Relaxed structures from a DFT study of S at the coincidence interface of Rh(111) with Ta-terminated WC-type TaN(0001)

They can include metastable forms and reference structures, such as a clean host or a free molecule. Learned potentials proposed many of the starting structures, and made any amorphous part.

A periodic cell (N39Rh95STa52), relaxed in r2SCAN with the first 42 atoms held:
187
Lattice="10.7495 0 0 -5.3747 9.3093 0 -5.3747 3.1031 24.1894" pbc="T T T"
Rh 2.995 0.157 0.047
Rh 0.379 0.377 0.047
Rh -3.879 7.311 0.047
N 0.799 2.875 20.367
N 3.673 3.554 20.371
N -4.192 4.278 20.402
N -1.276 5.026 20.371
N 1.623 5.718 20.35
N -6.252 6.426 20.367
N -3.349 7.147 20.393
N -0.427 7.853 20.367
N 2.473 8.575 20.371
N -5.403 9.31 20.393
N -2.502 10.007 20.393
N 0.404 10.711 20.402
N -7.465 11.475 20.402
Ta 0.372 4.586 21.834
Ta 3.23 5.201 21.834
Ta 1.268 7.368 21.834
Ta -3.751 8.821 21.839
Ta 5.277 3.033 21.867
Ta -2.529 3.896 21.867
Ta -4.65 5.93 21.858
Ta -1.665 6.715 21.858
Ta -6.618 8.068 21.858
Ta -0.798 9.489 21.858
Ta -8.628 10.225 21.867
Ta -5.806 11.045 21.858
Ta -2.97 11.681 21.858
Rh 0.361 3.271 24.041
Rh 3.103 3.512 24.026
Rh -1.027 5.54 24.026
Rh 1.623 5.718 23.971
Rh -6.376 5.848 24.041
Rh 0.135 8.035 24.041
Rh -7.955 8.103 24.026
Rh -5.049 8.054 24.039
Rh -2.438 8.081 24.039
Rh -3.767 10.329 24.039
Rh -3.614 5.725 24.094
Rh -6.501 10.251 24.094
Rh -1.139 10.488 24.094
Rh 5.678 1.812 2.13
Rh 8.343 1.874 2.132
Rh 4.299 4.119 2.133
Rh -1.101 4.188 2.137
Rh 1.629 4.163 2.126
Rh 6.96 4.151 2.131
Rh 0.268 6.479 2.123
Rh 2.956 6.501 2.126
Rh 1.66 8.835 2.134
Rh 2.994 1.794 2.174
Rh 0.281 1.894 2.181
Rh -2.466 6.48 2.171
Rh 5.596 6.469 2.178
Rh -3.757 8.819 2.246
Rh -1.024 8.781 2.178
Rh 4.326 8.872 2.17
Rh 4.313 1.047 4.347
Rh -1.071 1.07 4.347
Rh 7.001 1.052 4.318
Rh -2.418 3.398 4.328
Rh 0.271 3.403 4.347
Rh 2.947 3.385 4.342
Rh 5.631 3.378 4.318
Rh -3.779 5.709 4.343
Rh -1.066 5.724 4.348
Rh 1.611 5.716 4.333
Rh 4.275 5.704 4.336
Rh 0.29 8.031 4.338
Rh 2.958 8.034 4.34
Rh 1.617 1.066 4.38
Rh -5.118 8.033 4.377
Rh -2.408 8.033 4.375
Rh -1.077 2.597 6.516
Rh 4.282 2.626 6.516
Rh 6.995 2.616 6.473
Rh -2.393 4.94 6.511
Rh 5.647 4.942 6.508
Rh 4.286 7.241 6.549
Rh -3.751 7.257 6.535
Rh -1.048 7.265 6.538
Rh -5.117 9.578 6.537
Rh -2.413 9.598 6.541
Rh 0.271 9.606 6.519
Rh 2.942 9.562 6.516
Rh 1.608 2.613 6.562
Rh 0.277 4.923 6.557
Rh 2.939 4.942 6.552
Rh 1.605 7.257 6.562
Rh 5.655 1.921 8.633
Rh 0.222 1.79 8.714
Rh 2.971 1.832 8.748
Rh 8.31 1.77 8.658
Rh -1.07 4.096 8.735
Rh 4.301 4.211 8.692
Rh 7.052 4.179 8.66
Rh -2.38 6.504 8.708
Rh 5.688 6.49 8.738
Rh -3.762 8.81 8.706
Rh -1.077 8.826 8.716
Rh 4.284 8.782 8.725
Rh 1.611 4.143 8.777
Rh 0.258 6.453 8.764
Rh 2.932 6.506 8.778
Rh 1.546 8.835 8.751
Rh 5.681 3.639 10.819
Rh -2.507 3.185 10.859
Rh 0.29 3.276 11.025
Rh 3.099 3.49 11.048
Rh -3.615 5.727 10.956
Rh 4.266 5.89 11.034
Rh 0.079 7.829 11.039
Rh -5.108 8.022 10.993
Rh -2.441 8.123 10.993
Rh -6.638 10.234 10.97
Rh -3.913 10.319 10.995
Rh -1.057 5.46 11.059
Rh 1.591 5.682 11.135
Rh 2.68 8.117 11.053
Rh 0.81 10.363 11.055
S -1.616 10.569 11.109
Ta -0.413 1.716 13.199
Ta 2.397 2.36 13.243
Ta 5.328 3.032 13.213
Ta -2.498 3.896 13.199
Ta 3.231 5.183 13.248
Ta -4.646 5.928 13.199
Ta -1.654 6.738 13.198
Ta 1.279 7.378 13.245
Ta 4.128 8.056 13.199
Ta -3.78 8.8 13.213
Ta -0.786 9.505 13.18
Ta 2.13 10.246 13.174
Ta 0.365 4.582 13.251
N -2.078 2.167 14.66
N 0.806 2.872 14.705
N 3.684 3.547 14.699
N -4.185 4.276 14.659
N -1.269 5.033 14.7
N 1.626 5.72 14.723
N 4.499 6.423 14.698
N -3.348 7.147 14.664
N -0.428 7.868 14.685
N 2.476 8.593 14.687
N -5.404 9.303 14.668
N -2.507 10.008 14.667
N 0.419 10.711 14.663
Ta 2.457 2.369 16.102
Ta 5.348 3.082 16.091
Ta -2.512 3.817 16.088
Ta 0.384 4.533 16.109
Ta 3.279 5.236 16.108
Ta -4.584 5.952 16.09
Ta -1.688 6.679 16.091
Ta 1.218 7.397 16.103
Ta -6.641 8.11 16.091
Ta -3.749 8.82 16.087
Ta -0.849 9.535 16.083
Ta 2.051 10.261 16.083
Ta -5.814 10.979 16.09
N 0.799 2.853 17.535
N 3.697 3.558 17.536
N -4.168 4.282 17.533
N -1.28 5.008 17.533
N 1.625 5.721 17.535
N -6.229 6.436 17.532
N -3.342 7.15 17.529
N -0.443 7.871 17.529
N 2.46 8.593 17.531
N -5.401 9.304 17.529
N -2.504 10.008 17.53
N 0.392 10.727 17.53
N -7.47 11.455 17.53
Ta 5.345 3.083 18.977
Ta -2.518 3.814 18.976
Ta 0.38 4.53 18.964
Ta 3.276 5.236 18.964
Ta -4.586 5.954 18.971
Ta -1.69 6.675 18.969
Ta 1.216 7.392 18.962
Ta -6.641 8.11 18.969
Ta -3.751 8.821 18.97
Ta -0.849 9.532 18.97
Ta -8.703 10.258 18.976
Ta -5.816 10.979 18.972
Ta -2.921 11.679 18.972

A periodic cell (N39Rh95STa52), relaxed in r2SCAN with the first 42 atoms held:
187
Lattice="10.7495 0 0 -5.3747 9.3093 0 -5.3747 3.1031 24.1894" pbc="T T T"
Rh 2.995 0.157 0.047
Rh 0.379 0.377 0.047
Rh -3.879 7.311 0.047
N 0.799 2.875 20.367
N 3.673 3.554 20.371
N -4.192 4.278 20.402
N -1.276 5.026 20.371
N 1.623 5.718 20.35
N -6.252 6.426 20.367
N -3.349 7.147 20.393
N -0.427 7.853 20.367
N 2.473 8.575 20.371
N -5.403 9.31 20.393
N -2.502 10.007 20.393
N 0.404 10.711 20.402
N -7.465 11.475 20.402
Ta 0.372 4.586 21.834
Ta 3.23 5.201 21.834
Ta 1.268 7.368 21.834
Ta -3.751 8.821 21.839
Ta 5.277 3.033 21.867
Ta -2.529 3.896 21.867
Ta -4.65 5.93 21.858
Ta -1.665 6.715 21.858
Ta -6.618 8.068 21.858
Ta -0.798 9.489 21.858
Ta -8.628 10.225 21.867
Ta -5.806 11.045 21.858
Ta -2.97 11.681 21.858
Rh 0.361 3.271 24.041
Rh 3.103 3.512 24.026
Rh -1.027 5.54 24.026
Rh 1.623 5.718 23.971
Rh -6.376 5.848 24.041
Rh 0.135 8.035 24.041
Rh -7.955 8.103 24.026
Rh -5.049 8.054 24.039
Rh -2.438 8.081 24.039
Rh -3.767 10.329 24.039
Rh -3.614 5.725 24.094
Rh -6.501 10.251 24.094
Rh -1.139 10.488 24.094
Rh 5.668 1.801 2.13
Rh 8.329 1.865 2.132
Rh 4.292 4.108 2.126
Rh 6.949 4.139 2.128
Rh -1.116 4.182 2.135
Rh 1.619 4.155 2.123
Rh 0.259 6.474 2.121
Rh 2.949 6.495 2.122
Rh 1.648 8.828 2.133
Rh 2.988 1.785 2.171
Rh 0.27 1.887 2.179
Rh -2.476 6.474 2.167
Rh 5.588 6.462 2.17
Rh -3.763 8.813 2.243
Rh -1.032 8.773 2.179
Rh 4.316 8.865 2.168
Rh 6.986 1.037 4.327
Rh -1.089 1.065 4.342
Rh -2.433 3.39 4.324
Rh 0.257 3.402 4.342
Rh 2.931 3.377 4.335
Rh 5.617 3.366 4.323
Rh -3.787 5.698 4.333
Rh -1.082 5.71 4.34
Rh 1.598 5.704 4.32
Rh 4.264 5.691 4.324
Rh 0.275 8.011 4.342
Rh 2.947 8.02 4.336
Rh 4.291 1.035 4.351
Rh 1.595 1.061 4.373
Rh -5.129 8.024 4.366
Rh -2.419 8.024 4.372
Rh -1.107 2.589 6.516
Rh 1.569 2.616 6.541
Rh 4.256 2.607 6.504
Rh 6.962 2.586 6.487
Rh -2.414 4.922 6.513
Rh 2.926 4.931 6.542
Rh 5.631 4.911 6.492
Rh -3.77 7.242 6.519
Rh 4.275 7.219 6.527
Rh -5.142 9.569 6.517
Rh -2.447 9.585 6.539
Rh 0.234 9.577 6.516
Rh 2.917 9.551 6.509
Rh 0.254 4.928 6.56
Rh 1.584 7.241 6.557
Rh -1.078 7.255 6.552
Rh 0.204 1.772 8.711
Rh 2.876 1.841 8.708
Rh 8.27 1.751 8.666
Rh 5.553 1.852 8.661
Rh -1.078 4.101 8.73
Rh 7.02 4.132 8.654
Rh 4.284 4.168 8.69
Rh 5.657 6.421 8.666
Rh -2.436 6.476 8.719
Rh 4.254 8.749 8.662
Rh -3.809 8.784 8.688
Rh 1.527 8.801 8.721
Rh 1.605 4.154 8.77
Rh 0.229 6.471 8.779
Rh 2.929 6.484 8.774
Rh -1.157 8.838 8.76
Rh 5.698 3.488 10.794
Rh -2.361 3.184 10.877
Rh 1.379 10.374 10.856
Rh 0.38 3.303 11.02
Rh -1.016 5.504 11.049
Rh -3.578 5.572 11.008
Rh -2.56 8.016 10.991
Rh -6.589 10.14 10.953
Rh -3.864 10.346 10.995
Rh -1.22 10.54 10.974
Rh 3.127 3.682 11.073
Rh 1.58 5.738 11.112
Rh 4.484 6.195 11.1
Rh -0.005 7.981 11.094
Rh 2.591 8.091 11.084
S -5.123 8.288 11.117
Ta -0.434 1.776 13.19
Ta 2.429 2.381 13.181
Ta 5.287 3.04 13.187
Ta -2.496 3.902 13.214
Ta 0.378 4.599 13.244
Ta 3.263 5.232 13.23
Ta -4.61 5.927 13.239
Ta -1.649 6.739 13.216
Ta -6.58 8.081 13.21
Ta -3.727 8.831 13.235
Ta -0.783 9.511 13.208
Ta 2.143 10.227 13.193
Ta 1.274 7.382 13.256
N -2.074 2.175 14.67
N 0.811 2.88 14.686
N 3.689 3.565 14.681
N -4.175 4.293 14.671
N -1.26 5.035 14.705
N 1.642 5.726 14.72
N 4.518 6.431 14.707
N -3.327 7.156 14.689
N -0.416 7.868 14.708
N 2.492 8.585 14.691
N -5.383 9.32 14.663
N -2.494 10.009 14.662
N 0.415 10.72 14.667
Ta 2.463 2.377 16.085
Ta 5.355 3.089 16.086
Ta -2.507 3.821 16.096
Ta 0.393 4.536 16.105
Ta 3.287 5.242 16.103
Ta -4.574 5.961 16.104
Ta -1.677 6.682 16.102
Ta 1.229 7.398 16.11
Ta -6.628 8.117 16.095
Ta -3.74 8.828 16.094
Ta -0.838 9.539 16.094
Ta 2.058 10.266 16.089
Ta -5.805 10.985 16.087
N 0.806 2.857 17.529
N 3.701 3.563 17.529
N -4.164 4.285 17.537
N -1.273 5.009 17.536
N 1.632 5.722 17.535
N -6.225 6.441 17.536
N -3.335 7.156 17.538
N -0.436 7.873 17.536
N 2.469 8.597 17.534
N -5.395 9.31 17.531
N -2.5 10.016 17.531
N 0.398 10.733 17.532
N -7.464 11.458 17.533
Ta 5.347 3.085 18.976
Ta -2.514 3.816 18.979
Ta 0.383 4.531 18.963
Ta 3.279 5.237 18.963
Ta -4.583 5.956 18.975
Ta -1.686 6.677 18.973
Ta 1.22 7.393 18.965
Ta -6.637 8.113 18.971
Ta -3.747 8.825 18.973
Ta -0.846 9.535 18.973
Ta -8.7 10.26 18.977
Ta -5.813 10.981 18.971
Ta -2.918 11.682 18.968

A periodic cell (N39Rh95STa52), relaxed in r2SCAN with the first 42 atoms held:
187
Lattice="10.7495 0 0 -5.3747 9.3093 0 -5.3747 3.1031 24.1894" pbc="T T T"
Rh 2.995 0.157 0.047
Rh 0.379 0.377 0.047
Rh -3.879 7.311 0.047
N 0.799 2.875 20.367
N 3.673 3.554 20.371
N -4.192 4.278 20.402
N -1.276 5.026 20.371
N 1.623 5.718 20.35
N -6.252 6.426 20.367
N -3.349 7.147 20.393
N -0.427 7.853 20.367
N 2.473 8.575 20.371
N -5.403 9.31 20.393
N -2.502 10.007 20.393
N 0.404 10.711 20.402
N -7.465 11.475 20.402
Ta 0.372 4.586 21.834
Ta 3.23 5.201 21.834
Ta 1.268 7.368 21.834
Ta -3.751 8.821 21.839
Ta 5.277 3.033 21.867
Ta -2.529 3.896 21.867
Ta -4.65 5.93 21.858
Ta -1.665 6.715 21.858
Ta -6.618 8.068 21.858
Ta -0.798 9.489 21.858
Ta -8.628 10.225 21.867
Ta -5.806 11.045 21.858
Ta -2.97 11.681 21.858
Rh 0.361 3.271 24.041
Rh 3.103 3.512 24.026
Rh -1.027 5.54 24.026
Rh 1.623 5.718 23.971
Rh -6.376 5.848 24.041
Rh 0.135 8.035 24.041
Rh -7.955 8.103 24.026
Rh -5.049 8.054 24.039
Rh -2.438 8.081 24.039
Rh -3.767 10.329 24.039
Rh -3.614 5.725 24.094
Rh -6.501 10.251 24.094
Rh -1.139 10.488 24.094
Rh 5.667 1.8 2.132
Rh 8.331 1.863 2.133
Rh 4.29 4.109 2.127
Rh 6.948 4.14 2.131
Rh -1.118 4.181 2.131
Rh 1.617 4.152 2.119
Rh 0.257 6.471 2.119
Rh 2.948 6.493 2.122
Rh 1.65 8.825 2.132
Rh 2.985 1.782 2.168
Rh 0.268 1.883 2.176
Rh -2.479 6.47 2.167
Rh 5.588 6.46 2.175
Rh -3.766 8.808 2.242
Rh -1.035 8.768 2.176
Rh 4.316 8.863 2.168
Rh 4.296 1.028 4.341
Rh 6.985 1.036 4.324
Rh -1.087 1.059 4.346
Rh -2.437 3.384 4.323
Rh 0.254 3.394 4.331
Rh 2.931 3.369 4.329
Rh 5.613 3.359 4.32
Rh -3.797 5.69 4.344
Rh -1.08 5.706 4.339
Rh 1.599 5.7 4.317
Rh 4.262 5.689 4.329
Rh 0.275 8.012 4.334
Rh 2.945 8.02 4.338
Rh 1.596 1.053 4.367
Rh -5.133 8.02 4.372
Rh -2.425 8.018 4.374
Rh -1.109 2.583 6.513
Rh 1.562 2.6 6.526
Rh 4.251 2.598 6.5
Rh 6.963 2.587 6.487
Rh -2.416 4.925 6.501
Rh 0.246 4.921 6.538
Rh 2.919 4.918 6.533
Rh 5.625 4.913 6.512
Rh -3.776 7.236 6.531
Rh 1.587 7.232 6.549
Rh 4.271 7.216 6.543
Rh -1.077 7.253 6.541
Rh 2.925 9.543 6.519
Rh -5.142 9.558 6.535
Rh -2.448 9.57 6.525
Rh 0.243 9.572 6.516
Rh 7.029 4.145 8.649
Rh 8.27 1.743 8.67
Rh 0.204 1.767 8.726
Rh 2.86 1.811 8.68
Rh 5.556 1.847 8.651
Rh -1.077 4.1 8.717
Rh 1.572 4.122 8.728
Rh 4.258 4.163 8.67
Rh 5.664 6.447 8.734
Rh -2.413 6.483 8.71
Rh 4.268 8.741 8.719
Rh -3.798 8.781 8.713
Rh -1.135 8.837 8.741
Rh 1.538 8.776 8.722
Rh 0.229 6.45 8.761
Rh 2.914 6.454 8.763
Rh -2.395 3.229 10.848
Rh 5.745 3.451 10.786
Rh 1.408 10.333 10.86
Rh 0.331 3.258 11.015
Rh -1.033 5.508 11.046
Rh -3.627 5.657 10.961
Rh 4.283 5.782 11.006
Rh -5.112 7.96 11.016
Rh 0.106 7.95 11.049
Rh 2.759 8.021 11.035
Rh -2.459 8.068 10.993
Rh -6.601 10.213 10.978
Rh -3.904 10.271 10.988
Rh -1.249 10.573 10.965
Rh 1.558 5.697 11.112
S 3.529 3.566 11.363
Ta -0.413 1.736 13.197
Ta 2.414 2.395 13.178
Ta 5.36 3.054 13.239
Ta -2.507 3.908 13.203
Ta 0.375 4.589 13.239
Ta -4.612 5.958 13.211
Ta -1.652 6.739 13.205
Ta -6.61 8.089 13.208
Ta -3.73 8.841 13.203
Ta -0.777 9.5 13.195
Ta 2.138 10.248 13.201
Ta 3.259 5.241 13.296
Ta 1.284 7.384 13.251
N -2.495 10.028 14.65
N -2.07 2.175 14.67
N 0.811 2.881 14.69
N 3.7 3.57 14.695
N -4.167 4.295 14.681
N -1.26 5.036 14.7
N 1.633 5.733 14.73
N 4.506 6.442 14.704
N -3.335 7.161 14.67
N -0.417 7.871 14.698
N 2.482 8.594 14.704
N -5.388 9.321 14.663
N 0.417 10.723 14.673
Ta 2.464 2.382 16.084
Ta 5.356 3.094 16.101
Ta -2.504 3.823 16.095
Ta 0.391 4.538 16.107
Ta 3.286 5.245 16.12
Ta -4.575 5.964 16.098
Ta -1.679 6.686 16.095
Ta 1.223 7.403 16.111
Ta -6.632 8.122 16.098
Ta -3.742 8.832 16.084
Ta -0.842 9.545 16.088
Ta 2.057 10.267 16.094
Ta -5.805 10.988 16.09
N 0.807 2.859 17.529
N 3.7 3.563 17.535
N -4.162 4.29 17.537
N -1.273 5.013 17.534
N 1.629 5.725 17.539
N -6.223 6.443 17.537
N -3.337 7.158 17.531
N -0.439 7.876 17.533
N 2.466 8.599 17.536
N -5.394 9.312 17.53
N -2.501 10.019 17.526
N 0.396 10.733 17.536
N -7.463 11.461 17.534
Ta 5.347 3.086 18.98
Ta -2.514 3.817 18.979
Ta 0.383 4.532 18.964
Ta 3.279 5.238 18.967
Ta -4.583 5.957 18.975
Ta -1.687 6.678 18.971
Ta 1.219 7.394 18.966
Ta -6.637 8.114 18.972
Ta -3.748 8.825 18.97
Ta -0.847 9.536 18.972
Ta -8.7 10.261 18.979
Ta -5.812 10.982 18.972
Ta -2.919 11.683 18.969

A periodic cell (N39Rh95STa52), relaxed in r2SCAN with the first 42 atoms held:
187
Lattice="10.7495 0 0 -5.3747 9.3093 0 -5.3747 3.1031 24.1894" pbc="T T T"
Rh 2.995 0.157 0.047
Rh 0.379 0.377 0.047
Rh -3.879 7.311 0.047
N 0.799 2.875 20.367
N 3.673 3.554 20.371
N -4.192 4.278 20.402
N -1.276 5.026 20.371
N 1.623 5.718 20.35
N -6.252 6.426 20.367
N -3.349 7.147 20.393
N -0.427 7.853 20.367
N 2.473 8.575 20.371
N -5.403 9.31 20.393
N -2.502 10.007 20.393
N 0.404 10.711 20.402
N -7.465 11.475 20.402
Ta 0.372 4.586 21.834
Ta 3.23 5.201 21.834
Ta 1.268 7.368 21.834
Ta -3.751 8.821 21.839
Ta 5.277 3.033 21.867
Ta -2.529 3.896 21.867
Ta -4.65 5.93 21.858
Ta -1.665 6.715 21.858
Ta -6.618 8.068 21.858
Ta -0.798 9.489 21.858
Ta -8.628 10.225 21.867
Ta -5.806 11.045 21.858
Ta -2.97 11.681 21.858
Rh 0.361 3.271 24.041
Rh 3.103 3.512 24.026
Rh -1.027 5.54 24.026
Rh 1.623 5.718 23.971
Rh -6.376 5.848 24.041
Rh 0.135 8.035 24.041
Rh -7.955 8.103 24.026
Rh -5.049 8.054 24.039
Rh -2.438 8.081 24.039
Rh -3.767 10.329 24.039
Rh -3.614 5.725 24.094
Rh -6.501 10.251 24.094
Rh -1.139 10.488 24.094
Rh 5.68 1.81 2.131
Rh 8.344 1.87 2.13
Rh 4.3 4.119 2.13
Rh 6.956 4.146 2.136
Rh -1.109 4.19 2.124
Rh 1.631 4.163 2.12
Rh 0.27 6.48 2.12
Rh 2.96 6.502 2.122
Rh 1.662 8.834 2.132
Rh 3 1.792 2.168
Rh 0.283 1.894 2.174
Rh -2.464 6.479 2.164
Rh 5.595 6.469 2.174
Rh -3.755 8.818 2.241
Rh -1.019 8.782 2.175
Rh 4.327 8.87 2.169
Rh 4.316 1.04 4.34
Rh 7.004 1.05 4.325
Rh -1.065 1.075 4.346
Rh -2.413 3.401 4.321
Rh 0.269 3.412 4.319
Rh 2.951 3.384 4.334
Rh 5.641 3.38 4.311
Rh -3.771 5.708 4.34
Rh -1.06 5.718 4.337
Rh 1.619 5.71 4.324
Rh 4.282 5.704 4.336
Rh 0.293 8.024 4.337
Rh 2.963 8.032 4.337
Rh 1.618 1.068 4.362
Rh -5.111 8.034 4.373
Rh -2.405 8.021 4.357
Rh -1.088 2.608 6.504
Rh 1.597 2.633 6.533
Rh 4.318 2.639 6.498
Rh 6.988 2.613 6.482
Rh -2.391 4.942 6.513
Rh 0.279 4.934 6.544
Rh 5.658 4.939 6.509
Rh -3.746 7.25 6.525
Rh 4.3 7.24 6.544
Rh -1.052 7.268 6.533
Rh -5.128 9.568 6.526
Rh -2.405 9.591 6.523
Rh 0.276 9.599 6.523
Rh 2.953 9.566 6.516
Rh 2.96 4.944 6.559
Rh 1.613 7.249 6.552
S 2.553 1.671 8.421
Rh 0.192 1.788 8.746
Rh 8.289 1.774 8.666
Rh 5.612 1.876 8.653
Rh -1.049 4.122 8.717
Rh 4.333 4.216 8.715
Rh 7.041 4.173 8.659
Rh -2.385 6.508 8.714
Rh 5.697 6.486 8.732
Rh -3.767 8.8 8.737
Rh -1.067 8.829 8.739
Rh 1.576 8.799 8.723
Rh 4.291 8.767 8.722
Rh 1.646 4.155 8.793
Rh 0.265 6.47 8.772
Rh 2.958 6.492 8.774
Rh -2.391 3.264 10.829
Rh 5.697 3.465 10.805
Rh 1.448 10.366 10.85
Rh -1.206 10.525 10.949
Rh 0.352 3.296 11.037
Rh -1.013 5.55 11.04
Rh -3.622 5.673 10.966
Rh 4.339 5.828 11.025
Rh -5.073 8.006 11.021
Rh 0.149 8.001 11.033
Rh -2.422 8.096 11.02
Rh 2.789 8.053 11.033
Rh -6.569 10.253 10.976
Rh 3.067 3.558 11.094
Rh 1.608 5.72 11.122
Rh -3.838 10.318 11.088
Ta -0.427 1.732 13.21
Ta 2.414 2.365 13.226
Ta 5.288 3.044 13.198
Ta -2.523 3.899 13.199
Ta 0.37 4.59 13.248
Ta 3.234 5.203 13.248
Ta -4.638 5.938 13.209
Ta -1.66 6.726 13.207
Ta 1.274 7.382 13.248
Ta -6.618 8.072 13.211
Ta -3.758 8.825 13.22
Ta -0.78 9.517 13.176
Ta 2.125 10.245 13.202
N -2.082 2.17 14.672
N 0.803 2.878 14.705
N 3.681 3.559 14.701
N -4.185 4.29 14.668
N -1.271 5.031 14.699
N 1.625 5.725 14.725
N 4.502 6.433 14.702
N -3.343 7.151 14.671
N -0.426 7.865 14.694
N 2.475 8.585 14.701
N -5.4 9.313 14.672
N -2.498 10.009 14.667
N 0.408 10.718 14.666
Ta 2.456 2.374 16.099
Ta 5.348 3.089 16.09
Ta -2.514 3.819 16.091
Ta 0.383 4.533 16.11
Ta 3.278 5.24 16.11
Ta -4.583 5.958 16.095
Ta -1.686 6.68 16.095
Ta 1.217 7.397 16.108
Ta -6.639 8.114 16.098
Ta -3.747 8.825 16.091
Ta -0.847 9.537 16.088
Ta 2.048 10.263 16.092
Ta -5.814 10.983 16.096
N 0.799 2.856 17.536
N 3.697 3.561 17.536
N -4.168 4.285 17.534
N -1.28 5.009 17.535
N 1.625 5.722 17.537
N -6.229 6.438 17.535
N -3.341 7.153 17.533
N -0.443 7.871 17.533
N 2.46 8.595 17.536
N -5.401 9.307 17.534
N -2.504 10.012 17.532
N 0.391 10.731 17.533
N -7.47 11.458 17.535
Ta 5.345 3.085 18.978
Ta -2.518 3.815 18.978
Ta 0.38 4.531 18.965
Ta 3.276 5.236 18.965
Ta -4.586 5.955 18.973
Ta -1.689 6.676 18.971
Ta 1.217 7.392 18.964
Ta -6.64 8.111 18.972
Ta -3.75 8.823 18.972
Ta -0.849 9.533 18.972
Ta -8.703 10.259 18.978
Ta -5.816 10.98 18.974
Ta -2.921 11.681 18.972
